Relaxed surfaces of Ga2Ni6Au3 (P-1)

Miller indices refer to the conventional cell with roughly a = 5.0 Å, b = 5.0 Å, c = 13.4 Å, alpha = 93.5°, beta = 82.9°, gamma = 120.0°. A slab's termination, or an adsorbate's site, needn't be the most stable one. Unless it was free, the lattice is the bulk crystal's, which may come from another functional.

A (001) slab (6 Au, 4 Ga and 12 Ni atoms, net moment 2.7 μB), relaxed in RPBE:
22
Lattice="5.1071 0 0 -2.5547 4.4224 0 0 0 25.5093" pbc="T T F"
Au 1.695 0.076 7.067
Au -0.863 1.555 7.309
Au 1.691 3.032 7.307
Ni 4.213 0.102 9.639
Ni 0.393 2.341 9.635
Ni 2.934 2.331 9.636
Ga 1.654 0.124 9.685
Ga -0.9 1.595 11.697
Ni 1.652 1.601 11.719
Ni -2.18 3.804 11.721
Ni 0.376 3.806 11.723
Ni 0.371 0.864 13.786
Ni 2.928 0.866 13.788
Ni -0.904 3.069 13.79
Ga 1.647 3.075 13.812
Ga 1.648 0.124 15.824
Ni 4.197 0.146 15.87
Ni 0.355 2.329 15.875
Ni 2.921 2.339 15.873
Au -0.943 1.638 18.202
Au 1.611 3.116 18.2
Au 1.607 0.172 18.442

A (001) slab with CO2H added as an adsorbate (6 Au, 1 C, 4 Ga, 1 H, 12 Ni and 2 O atoms, net moment 2.5 μB), relaxed in RPBE with the first 15 atoms held:
26
Lattice="2.5524 4.4224 0 -5.1071 0 0 0 0 25.5093" pbc="T T F"
Au -3.412 0.076 5.817
Au -0.863 1.555 6.059
Au 1.691 3.032 6.057
Ga -3.453 0.124 8.435
Ni -0.894 0.102 8.389
Ni -2.173 2.331 8.386
Ni 0.393 2.341 8.385
Ga -0.9 1.595 10.447
Ni -3.455 1.601 10.469
Ni -2.18 3.804 10.471
Ni 0.376 3.806 10.473
Ni -2.179 0.866 12.538
Ni 0.371 0.864 12.536
Ni -0.904 3.069 12.54
Ga 1.647 3.075 12.562
Ga -3.48 0.11 14.625
Ni -0.914 0.149 14.597
Ni -2.169 2.327 14.599
Ni 0.388 2.341 14.652
Au -2.292 0.856 16.882
Au -2.391 3.743 16.885
Au 0.183 2.357 17.376
C 0.263 2.04 19.485
O -4.29 1.039 19.896
H -0.69 3.688 19.863
O -0.275 2.929 20.326

A (001) slab (6 Au, 4 Ga and 12 Ni atoms, net moment 2.9 μB), relaxed in RPBE with the first 15 atoms held:
22
Lattice="2.5524 4.4224 0 -5.1071 0 0 0 0 25.5093" pbc="T T F"
Au -3.412 0.076 5.817
Au -0.863 1.555 6.059
Au 1.691 3.032 6.057
Ga -3.453 0.124 8.435
Ni -0.894 0.102 8.389
Ni -2.173 2.331 8.386
Ni 0.393 2.341 8.385
Ga -0.9 1.595 10.447
Ni -3.455 1.601 10.469
Ni -2.18 3.804 10.471
Ni 0.376 3.806 10.473
Ni -2.179 0.866 12.538
Ni 0.371 0.864 12.536
Ni -0.904 3.069 12.54
Ga 1.647 3.075 12.562
Ga -3.47 0.119 14.628
Ni -0.911 0.142 14.625
Ni -2.172 2.326 14.626
Ni 0.359 2.329 14.571
Au -2.236 0.837 16.965
Au -2.282 3.76 16.97
Au 0.298 2.301 17.174

A (001) slab with CO2H added as an adsorbate (6 Au, 1 C, 4 Ga, 1 H, 12 Ni and 2 O atoms, net moment 2.7 μB), relaxed in RPBE with the first 15 atoms held:
26
Lattice="2.5524 4.4224 0 -5.1071 0 0 0 0 25.5093" pbc="T T F"
Au -3.412 0.076 5.817
Au -0.863 1.555 6.059
Au 1.691 3.032 6.057
Ga -3.453 0.124 8.435
Ni -0.894 0.102 8.389
Ni -2.173 2.331 8.386
Ni 0.393 2.341 8.385
Ga -0.9 1.595 10.447
Ni -3.455 1.601 10.469
Ni -2.18 3.804 10.471
Ni 0.376 3.806 10.473
Ni -2.179 0.866 12.538
Ni 0.371 0.864 12.536
Ni -0.904 3.069 12.54
Ga 1.647 3.075 12.562
Ga -3.454 0.125 14.635
Ni -2.18 2.332 14.584
Ni 0.363 2.367 14.604
Ni -0.908 0.143 14.65
Au 0.414 1.018 16.868
Au 0.44 3.944 16.967
Au -2.114 2.512 17.109
O 0.184 3.874 19.235
O -1.794 2.7 19.367
C -0.778 3.294 19.827
H -0.711 3.32 20.938
